Relaxed structures from a DFT study of these cases:
- tetrakis(tert-butoxo)hafnium adsorbed on a full inhibitor layer of butanal (bound by butanal → C4H7O* + ½ H2; 4.0 per nm²) on bare W(110)
- the reaction Hf(OtBu)4 → C16H35HfO4* + H* (by C-H scission; Hf(OtBu)4 = tetrakis(tert-butoxo)hafnium) at a full inhibitor layer of butanal (bound by butanal → C4H7O* + ½ H2; 4.0 per nm²) on bare W(110)
- the reaction [C4H7O]* + Hf(OtBu)4 → OtBu* + [C4H7O]Hf(OtBu)3* (Hf(OtBu)4 = tetrakis(tert-butoxo)hafnium) at a full inhibitor layer of butanal (bound by butanal → C4H7O* + ½ H2; 4.0 per nm²) on bare W(110)
- the reaction Hf(OtBu)4 → Hf(OtBu)3* + OtBu* (Hf(OtBu)4 = tetrakis(tert-butoxo)hafnium) at a full inhibitor layer of butanal (bound by butanal → C4H7O* + ½ H2; 4.0 per nm²) on bare W(110)
- tetrakis(tert-butoxo)hafnium adsorbed on a full inhibitor layer of butanal (bound by butanal → C4H7O* + ½ H2; 4.0 per nm²), less one molecule per cell, on bare W(110)
- the reaction Hf(OtBu)4 → C16H35HfO4* + H* (by C-H scission; Hf(OtBu)4 = tetrakis(tert-butoxo)hafnium) at a full inhibitor layer of butanal (bound by butanal → C4H7O* + ½ H2; 4.0 per nm²), less one molecule per cell, on bare W(110)
- the reaction Hf(OtBu)4 → Hf(OtBu)3* + OtBu* (Hf(OtBu)4 = tetrakis(tert-butoxo)hafnium) at a full inhibitor layer of butanal (bound by butanal → C4H7O* + ½ H2; 4.0 per nm²), less one molecule per cell, on bare W(110)
- the reaction [C4H7O]* + Hf(OtBu)4 → OtBu* + [C4H7O]Hf(OtBu)3* (Hf(OtBu)4 = tetrakis(tert-butoxo)hafnium) at a full inhibitor layer of butanal (bound by butanal → C4H7O* + ½ H2; 4.0 per nm²), less one molecule per cell, on bare W(110)

They can include metastable forms and reference structures, such as a clean host or a free molecule. Learned potentials proposed many of the starting structures, and made any amorphous part.

A slab (C20H35O5W84), relaxed in r2SCAN+rVV10 with the first 42 atoms held:
144
Lattice="12.9382 0 0 -5.9863 11.47 0 0 0 25" pbc="T T F"
W 3.862 0.273 6
W 11.586 0.819 6
W 6.373 1.365 6
W 1.159 1.912 6
W 8.883 2.458 6
W 3.669 3.004 6
W -1.545 3.55 6
W 6.179 4.096 6
W 0.965 4.643 6
W 8.69 5.189 6
W 3.476 5.735 6
W -1.738 6.281 6
W 5.986 6.827 6
W 0.772 7.374 6
W 8.497 7.92 6
W 3.283 8.466 6
W -1.931 9.012 6
W 5.793 9.558 6
W 0.579 10.104 6
W -4.635 10.651 6
W 3.09 11.197 6
W 0 0 8.235
W 7.724 0.546 8.235
W 2.51 1.092 8.235
W 10.235 1.639 8.235
W 5.021 2.185 8.235
W -0.193 2.731 8.235
W 7.531 3.277 8.235
W 2.317 3.823 8.235
W 10.042 4.37 8.235
W 4.828 4.916 8.235
W -0.386 5.462 8.235
W 7.338 6.008 8.235
W 2.124 6.554 8.235
W -3.09 7.101 8.235
W 4.635 7.647 8.235
W -0.579 8.193 8.235
W 7.145 8.739 8.235
W 1.931 9.285 8.235
W -3.283 9.832 8.235
W 4.441 10.378 8.235
W -0.772 10.924 8.235
W 6.375 1.349 10.413
W 8.696 5.176 10.415
W -1.952 9.016 10.446
W 3.862 0.269 10.478
W 11.602 0.823 10.483
W 1.169 1.909 10.473
W 8.878 2.462 10.476
W 3.654 3.017 10.498
W -1.541 3.556 10.454
W 6.181 4.084 10.492
W 0.961 4.647 10.477
W 3.482 5.721 10.489
W -1.751 6.293 10.484
W 5.969 6.818 10.491
W 0.758 7.381 10.458
W 8.495 7.902 10.478
W 3.273 8.462 10.477
W 5.798 9.541 10.477
W 0.563 10.108 10.485
W -4.652 10.648 10.487
W 3.082 11.202 10.451
W 10.255 1.642 12.559
W 5.052 2.154 12.614
W 7.545 3.257 12.589
W -0.377 5.454 12.563
W 7.324 5.96 12.616
W -3.093 7.125 12.6
W 1.934 9.269 12.574
W -3.312 9.807 12.611
W -0.793 10.915 12.609
W 2.509 1.059 12.673
W 2.312 3.835 12.677
W 4.6 7.633 12.662
W 7.102 8.727 12.722
W 4.41 10.396 12.711
W 6.95 11.461 12.657
W 7.71 0.525 12.775
W -0.176 2.716 12.793
W 10.028 4.363 12.766
W 4.826 4.918 12.787
W 2.111 6.576 12.778
W -0.625 8.184 12.815
C 9.534 0.422 14.433
O 3.617 3.995 14.369
C -1.149 4.273 14.445
O 5.94 8.08 14.361
C 3.917 1.564 14.532
C 1.191 8.077 14.47
H 10.039 1.43 14.618
H 2.772 1.549 14.635
H -0.601 5.251 14.646
C 6.387 5.689 14.647
C 6.861 7.07 14.624
O 8.179 0.511 14.701
C 4.424 2.905 14.689
O 10.432 4.425 14.694
O -0.172 8.218 14.719
H 1.735 9.047 14.695
H -1.181 11.036 14.813
H 5.29 5.695 14.852
C 4.349 10.754 14.901
H 12.249 0.285 15.046
C -0.436 3.095 14.964
C 1.896 6.882 14.963
H 7.116 3.728 15.231
C 4.567 0.492 15.396
H -1.154 2.402 15.404
H 1.174 6.185 15.393
H 7.611 7.37 15.354
H 3.737 10.021 15.432
H 5.123 3.122 15.491
H 1.444 4.022 15.481
H 3.779 7.791 15.492
C 7.154 4.77 15.593
H 8.213 5.041 15.564
C 5.641 11.049 15.638
H 6.218 10.125 15.713
H 5.53 0.858 15.765
C 0.712 3.342 15.927
C 3.051 7.095 15.923
H 3.575 6.141 16.047
H 1.242 2.395 16.086
H -3.25 11.092 16.147
C 3.668 0.037 16.541
C 11.412 0.174 17.03
H 10.804 1.081 16.986
C 6.64 4.839 17.03
H 5.584 4.561 17.094
H -0.271 4.861 17.133
H -1.828 10.742 17.142
H 3.419 0.884 17.187
H 2.085 8.576 17.188
C 0.239 3.903 17.268
C 2.591 7.611 17.285
H 6.733 5.854 17.422
H 12.362 0.424 17.51
H 7.208 4.171 17.681
H 1.886 6.916 17.747
H 4.9 10.928 17.668
H -0.467 3.221 17.75
H 1.077 4.062 17.95
H 3.435 7.741 17.967

A slab (C36H71HfO9W84), relaxed in r2SCAN+rVV10 with the first 42 atoms held:
201
Lattice="12.9382 0 0 -5.9863 11.47 0 0 0 32.5" pbc="T T F"
W 3.862 0.273 6
W 11.586 0.819 6
W 6.373 1.365 6
W 1.159 1.912 6
W 8.883 2.458 6
W 3.669 3.004 6
W -1.545 3.55 6
W 6.179 4.096 6
W 0.965 4.643 6
W 8.69 5.189 6
W 3.476 5.735 6
W -1.738 6.281 6
W 5.986 6.827 6
W 0.772 7.374 6
W 8.497 7.92 6
W 3.283 8.466 6
W -1.931 9.012 6
W 5.793 9.558 6
W 0.579 10.104 6
W -4.635 10.651 6
W 3.09 11.197 6
W 0 0 8.235
W 7.724 0.546 8.235
W 2.51 1.092 8.235
W 10.235 1.639 8.235
W 5.021 2.185 8.235
W -0.193 2.731 8.235
W 7.531 3.277 8.235
W 2.317 3.823 8.235
W 10.042 4.37 8.235
W 4.828 4.916 8.235
W -0.386 5.462 8.235
W 7.338 6.008 8.235
W 2.124 6.554 8.235
W -3.09 7.101 8.235
W 4.635 7.647 8.235
W -0.579 8.193 8.235
W 7.145 8.739 8.235
W 1.931 9.285 8.235
W -3.283 9.832 8.235
W 4.441 10.378 8.235
W -0.772 10.924 8.235
W 6.373 1.343 10.413
W 8.694 5.177 10.403
W 3.855 0.254 10.48
W 11.609 0.817 10.487
W 1.171 1.902 10.462
W 8.881 2.463 10.468
W 3.662 3.014 10.488
W -1.54 3.554 10.454
W 6.185 4.083 10.472
W 0.959 4.647 10.468
W 3.48 5.732 10.487
W -1.75 6.291 10.482
W 5.966 6.83 10.494
W 0.762 7.388 10.464
W 8.496 7.916 10.5
W 3.274 8.474 10.471
W -1.937 9.018 10.467
W 5.792 9.539 10.477
W 0.572 10.109 10.479
W -4.646 10.635 10.523
W 3.091 11.2 10.456
W -0.009 0.04 12.627
W 10.243 1.663 12.554
W 5.032 2.155 12.614
W 7.54 3.257 12.562
W 2.282 3.816 12.617
W -0.385 5.474 12.569
W 7.324 5.965 12.586
W -3.07 7.088 12.564
W 1.926 9.271 12.583
W -0.803 10.879 12.614
W 7.709 0.534 12.731
W 2.544 1.073 12.694
W 10.023 4.359 12.749
W 4.617 7.645 12.659
W -3.33 9.843 12.723
W 4.424 10.398 12.74
W -0.176 2.734 12.812
W 4.813 4.878 12.79
W 2.09 6.59 12.76
W -0.613 8.18 12.777
W 7.073 8.711 12.838
O 3.487 4.222 14.344
C 9.435 0.504 14.395
C -1.187 4.33 14.414
O 5.893 7.916 14.417
O -4.582 9.306 14.415
C 1.274 8.074 14.509
H 9.95 1.525 14.556
C 4.067 1.815 14.596
C 4.418 3.231 14.599
H -0.672 5.345 14.586
C 6.4 5.519 14.606
C 6.845 6.903 14.587
H -0.029 11.033 14.596
O 8.095 0.604 14.696
H 2.952 1.681 14.727
O 10.397 4.458 14.691
H 1.851 9.01 14.754
H 5.32 5.506 14.855
O -0.101 8.248 14.929
C 4.277 10.876 14.911
C -0.4 3.225 14.981
C 1.947 6.839 14.955
H 12.11 0.489 15.103
H 7.203 3.563 15.146
H 1.548 4.094 15.268
H 4.077 6.684 15.297
H 7.61 7.158 15.301
H 5.1 3.533 15.385
H 8.277 4.906 15.424
H 1.204 6.15 15.355
H -2.25 8.617 15.36
H 3.667 10.136 15.437
H -3.314 11.126 15.391
H -1.058 2.518 15.487
C 7.23 4.608 15.508
H -1.487 10.439 15.488
C -0.666 11.148 15.507
H -3.341 7.28 15.647
C 4.882 1.112 15.695
C 5.475 11.319 15.726
H 5.804 1.691 15.813
C -4.259 9.254 15.832
C 0.752 3.672 15.875
C 3.175 6.916 15.855
C -3.086 8.289 15.989
H 6.07 10.445 15.966
H 1.565 1.702 16.142
H 3.304 7.942 16.197
C -3.904 10.682 16.191
H 6.583 8.697 16.261
H 0.066 10.898 16.291
H -4.822 11.258 16.283
H 0.418 4.497 16.518
H 4.336 1.207 16.638
C 1.327 2.574 16.747
H 2.999 4.937 16.694
H 10.515 1.505 16.79
C 7.534 8.792 16.775
C 11.107 0.61 17.006
C 6.817 4.642 16.981
C 3.096 5.966 17.043
H 5.794 4.288 17.134
H -2.836 8.217 17.053
Hf -0.313 8.432 17.077
H -3.348 10.737 17.123
H 2.243 2.902 17.249
H -1.474 4.108 17.15
H 7.764 7.832 17.241
H 10.08 5.184 17.274
H 6.866 5.664 17.367
H 4.087 9.473 17.386
H 12.004 0.929 17.54
H 0.621 2.259 17.519
H 7.483 4.019 17.582
O 1.499 8.768 17.602
H 7.404 9.52 17.577
H 4.002 6.019 17.653
H 2.238 6.192 17.68
O -0.725 6.668 17.681
H 4.535 11.463 17.684
C -2.076 4.685 17.848
H 2.292 11.252 17.8
H 4.041 7.983 18.337
C 3.805 9.044 18.345
H 3.462 0.551 18.354
O -1.239 9.546 18.38
H 10.391 3.993 18.55
H 0.606 4.576 18.603
C -1.241 5.706 18.611
C 2.329 9.277 18.656
H 5.17 0.628 18.812
H -3.842 9.85 18.799
C 2.048 10.773 18.752
H 0.993 10.943 18.956
C 4.179 0.307 19.137
H -2.981 6.877 19.109
H 4.409 9.521 19.121
C -0.064 5.047 19.321
C -1.818 10.284 19.466
H 2.642 11.241 19.54
C -2.127 6.425 19.616
C -3.252 9.816 19.711
H 2.297 7.478 19.835
H 0.5 5.792 19.886
C 1.985 8.519 19.934
H 3.906 0.882 20.024
H -0.422 4.283 20.015
H -1.566 7.208 20.126
H 0.914 8.542 20.119
H -3.272 8.8 20.099
H -2.504 5.723 20.362
H -3.729 10.469 20.445
H -0.017 10.468 20.686
H 2.499 8.953 20.795
C -1.026 10.066 20.755
H -0.967 9.006 21.004
H -1.537 10.573 21.575

A slab (C36H71HfO9W84), relaxed in r2SCAN+rVV10 with the first 42 atoms held:
201
Lattice="12.9382 0 0 -5.9863 11.47 0 0 0 32.5" pbc="T T F"
W 3.862 0.273 6
W 11.586 0.819 6
W 6.373 1.365 6
W 1.159 1.912 6
W 8.883 2.458 6
W 3.669 3.004 6
W -1.545 3.55 6
W 6.179 4.096 6
W 0.965 4.643 6
W 8.69 5.189 6
W 3.476 5.735 6
W -1.738 6.281 6
W 5.986 6.827 6
W 0.772 7.374 6
W 8.497 7.92 6
W 3.283 8.466 6
W -1.931 9.012 6
W 5.793 9.558 6
W 0.579 10.104 6
W -4.635 10.651 6
W 3.09 11.197 6
W 0 0 8.235
W 7.724 0.546 8.235
W 2.51 1.092 8.235
W 10.235 1.639 8.235
W 5.021 2.185 8.235
W -0.193 2.731 8.235
W 7.531 3.277 8.235
W 2.317 3.823 8.235
W 10.042 4.37 8.235
W 4.828 4.916 8.235
W -0.386 5.462 8.235
W 7.338 6.008 8.235
W 2.124 6.554 8.235
W -3.09 7.101 8.235
W 4.635 7.647 8.235
W -0.579 8.193 8.235
W 7.145 8.739 8.235
W 1.931 9.285 8.235
W -3.283 9.832 8.235
W 4.441 10.378 8.235
W -0.772 10.924 8.235
W 6.369 1.351 10.417
W 8.702 5.181 10.41
W 0.754 7.391 10.44
W 3.843 0.245 10.494
W 11.606 0.818 10.475
W 1.17 1.907 10.465
W 8.881 2.462 10.47
W 3.662 3.015 10.491
W -1.537 3.549 10.454
W 6.185 4.084 10.472
W 0.953 4.646 10.478
W 3.48 5.753 10.525
W -1.758 6.256 10.466
W 5.97 6.817 10.5
W 8.506 7.936 10.508
W 3.275 8.478 10.488
W -1.945 9.018 10.468
W 5.796 9.522 10.492
W 0.576 10.139 10.459
W -4.642 10.648 10.493
W 3.085 11.2 10.454
W 10.275 1.635 12.552
W 5.007 2.146 12.627
W 7.55 3.245 12.559
W 2.296 3.847 12.619
W -0.371 5.497 12.605
W 7.345 5.952 12.589
W -3.059 7.087 12.583
W -0.614 8.184 12.575
W 1.898 9.272 12.611
W -0.769 10.881 12.601
W 6.96 11.449 12.625
W 2.491 1.077 12.673
W 2.071 6.601 12.726
W 7.061 8.737 12.714
W 4.43 10.393 12.723
W 7.727 0.532 12.757
W -0.169 2.722 12.794
W 10.045 4.344 12.759
W 4.871 4.853 12.77
W 4.563 7.652 12.792
W -3.3 9.787 12.999
O 3.551 4.225 14.331
C 9.591 0.444 14.413
C -1.175 4.27 14.416
O 6.042 7.999 14.405
C 3.74 1.799 14.542
H 2.606 1.955 14.528
H 2.626 9.215 14.466
H 10.11 1.452 14.592
C 4.361 3.115 14.598
H -0.624 5.264 14.625
C 6.432 5.544 14.606
H 2.556 6.133 14.566
C 6.914 6.925 14.603
C 2.08 8.222 14.623
O 8.239 0.543 14.683
O 10.41 4.41 14.702
C 3.13 7.154 14.651
H 5.35 5.495 14.821
H -3.534 6.975 14.796
H -0.316 11.065 14.831
O -3.301 9.543 14.859
C 4.383 10.777 14.916
C -0.431 3.127 14.973
H 12.266 0.314 15.199
H 7.134 3.562 15.154
H -1.829 7.171 15.305
H 7.663 7.157 15.346
H -1.135 2.439 15.446
H 5.032 3.298 15.437
H 1.553 3.883 15.406
H 8.294 4.841 15.41
H 6.237 1.138 15.47
C 7.233 4.605 15.506
H 3.747 10.091 15.483
C 5.512 0.345 15.64
C -2.868 7.293 15.617
H 3.387 0.036 15.677
C 4.098 0.861 15.681
C 5.637 11.051 15.716
O 1.296 8.329 15.756
H 6.214 10.126 15.773
C 0.691 3.481 15.941
H 4.839 6.76 15.967
C 3.777 6.976 16.034
C -3.131 8.737 16.034
H -1.045 9.222 16.144
H 1.322 1.418 16.207
H -3.059 6.586 16.427
H 7.645 8.698 16.368
H 3.292 4.923 16.512
H 3.75 7.958 16.517
H -0.196 11.282 16.548
H 3.939 1.406 16.621
H 0.355 4.297 16.599
C 1.111 2.306 16.811
C -1.913 9.208 16.807
C 3.109 5.921 16.913
H 2.021 6.029 16.947
C -4.374 8.937 16.898
C 6.837 4.686 16.981
C 11.284 0.075 17.122
H 10.837 1.074 17.1
H 5.776 4.464 17.135
H -4.434 9.984 17.204
H -2.052 10.196 17.238
H 2.006 2.54 17.395
H 7.021 5.693 17.368
H 0.315 2.044 17.51
H 7.421 3.983 17.579
H -1.72 8.509 17.623
H 4.563 10.873 17.573
H 12.163 0.107 17.771
H -1.354 5.238 17.753
H -4.312 8.316 17.796
Hf 1.37 8.505 17.762
H 3.488 5.952 17.936
H 7.687 0.982 17.97
H 5.606 8.832 18.033
H 5.211 1.07 18.262
H 5.273 7.111 18.275
O 0.526 10.148 18.329
O 0.347 7.08 18.531
H -2.276 6.505 18.58
H 0.905 4.505 18.745
C -1.58 5.677 18.727
O 3.054 8.633 18.695
C 5.395 8.067 18.782
C 7.76 0.603 18.993
H 8.68 0.026 19.078
C 5.267 0.538 19.211
H -2.073 4.921 19.341
C 0.567 11.191 19.301
H -1.591 11.357 19.302
C -0.305 6.172 19.404
H 6.258 7.99 19.447
C 4.149 8.434 19.587
H 7.812 1.451 19.68
C 0.639 5.005 19.677
H 4.676 10.535 19.691
H 5.234 1.274 20.017
H 3.613 6.379 20.019
H 1.553 5.364 20.154
H 0.167 4.274 20.338
C 4.417 9.72 20.366
H -1.294 7.758 20.482
C 3.785 7.313 20.556
C -0.643 6.907 20.696
H 1.509 9.869 20.727
C 0.665 10.559 20.686
H -0.245 9.999 20.907
H 3.548 10.013 20.953
H 2.876 7.57 21.104
H 5.254 9.567 21.05
H 0.268 7.28 21.169
H 4.59 7.151 21.276
H -1.154 6.247 21.399
H 0.799 11.321 21.457

A slab (C20H35O5W84), relaxed in r2SCAN+rVV10 with the first 42 atoms held:
144
Lattice="12.9382 0 0 -5.9863 11.47 0 0 0 25" pbc="T T F"
W 3.862 0.273 6
W 11.586 0.819 6
W 6.373 1.365 6
W 1.159 1.912 6
W 8.883 2.458 6
W 3.669 3.004 6
W -1.545 3.55 6
W 6.179 4.096 6
W 0.965 4.643 6
W 8.69 5.189 6
W 3.476 5.735 6
W -1.738 6.281 6
W 5.986 6.827 6
W 0.772 7.374 6
W 8.497 7.92 6
W 3.283 8.466 6
W -1.931 9.012 6
W 5.793 9.558 6
W 0.579 10.104 6
W -4.635 10.651 6
W 3.09 11.197 6
W 0 0 8.235
W 7.724 0.546 8.235
W 2.51 1.092 8.235
W 10.235 1.639 8.235
W 5.021 2.185 8.235
W -0.193 2.731 8.235
W 7.531 3.277 8.235
W 2.317 3.823 8.235
W 10.042 4.37 8.235
W 4.828 4.916 8.235
W -0.386 5.462 8.235
W 7.338 6.008 8.235
W 2.124 6.554 8.235
W -3.09 7.101 8.235
W 4.635 7.647 8.235
W -0.579 8.193 8.235
W 7.145 8.739 8.235
W 1.931 9.285 8.235
W -3.283 9.832 8.235
W 4.441 10.378 8.235
W -0.772 10.924 8.235
W 6.37 1.347 10.42
W 8.695 5.175 10.414
W -1.95 9.02 10.446
W 3.085 11.202 10.449
W 3.861 0.272 10.48
W 11.603 0.824 10.482
W 1.167 1.911 10.472
W 8.878 2.462 10.477
W 3.659 3.013 10.509
W -1.54 3.555 10.456
W 6.179 4.077 10.495
W 0.961 4.646 10.473
W 3.485 5.722 10.484
W -1.752 6.292 10.481
W 5.97 6.817 10.492
W 0.758 7.381 10.454
W 8.496 7.903 10.478
W 3.275 8.465 10.474
W 5.8 9.539 10.474
W 0.568 10.107 10.48
W -4.649 10.65 10.487
W 10.261 1.642 12.563
W 7.537 3.255 12.589
W -0.385 5.452 12.553
W 7.326 5.961 12.613
W -3.096 7.129 12.596
W 1.932 9.271 12.566
W -3.308 9.814 12.609
W -0.773 10.908 12.614
W 6.953 11.457 12.64
W 2.501 1.072 12.695
W 5.028 2.138 12.657
W 2.301 3.853 12.659
W 4.6 7.639 12.662
W 7.1 8.736 12.726
W 4.419 10.401 12.721
W 7.716 0.533 12.762
W -0.175 2.713 12.814
W 10.02 4.365 12.763
W 4.828 4.916 12.79
W 2.116 6.583 12.761
W -0.622 8.173 12.808
C 9.524 0.417 14.434
O 3.596 4.098 14.358
C -1.179 4.305 14.43
O 5.943 8.075 14.356
H 2.587 1.893 14.542
C 1.189 8.053 14.465
H 10.056 1.402 14.642
C 3.718 1.678 14.588
H -0.635 5.287 14.627
C 6.387 5.687 14.643
C 6.866 7.066 14.62
O 8.168 0.536 14.687
C 4.362 2.97 14.682
O 10.403 4.461 14.691
O -0.175 8.162 14.714
H 1.709 9.034 14.693
H -0.784 10.573 14.737
H 5.289 5.706 14.844
C 1.922 6.872 14.949
C 4.283 10.715 14.909
C -0.461 3.145 14.984
H 12.139 0.241 15.309
H 7.075 3.721 15.252
H -1.184 2.454 15.427
H 1.221 6.146 15.365
H 7.615 7.367 15.352
H 3.607 9.996 15.378
H 6.147 0.432 15.515
H 5.038 3.157 15.513
H 1.523 3.876 15.5
H 3.777 7.831 15.492
C 7.135 4.765 15.601
H 8.198 5.017 15.573
C -0.741 11.3 15.586
C 3.977 0.642 15.685
H -2.865 11.43 15.693
H 6.097 10.025 15.798
C 5.509 10.945 15.772
C 3.07 7.108 15.912
C 0.645 3.447 15.992
H 3.621 6.169 16.027
H 1.25 1.366 16.129
H -0.645 10.619 16.436
H 3.968 1.162 16.652
H 0.289 4.214 16.696
C 1.035 2.211 16.788
C 6.614 4.866 17.034
H 5.553 4.609 17.095
H 10.599 0.855 17.201
H 2.05 8.538 17.195
C 5.137 11.365 17.193
C 2.591 7.591 17.28
H 0.216 1.907 17.442
H 1.913 2.395 17.41
H 6.723 5.887 17.41
H 4.47 10.623 17.642
H 7.165 4.2 17.701
H 1.911 6.864 17.734
H 6.018 11.452 17.831
H 3.43 7.742 17.964
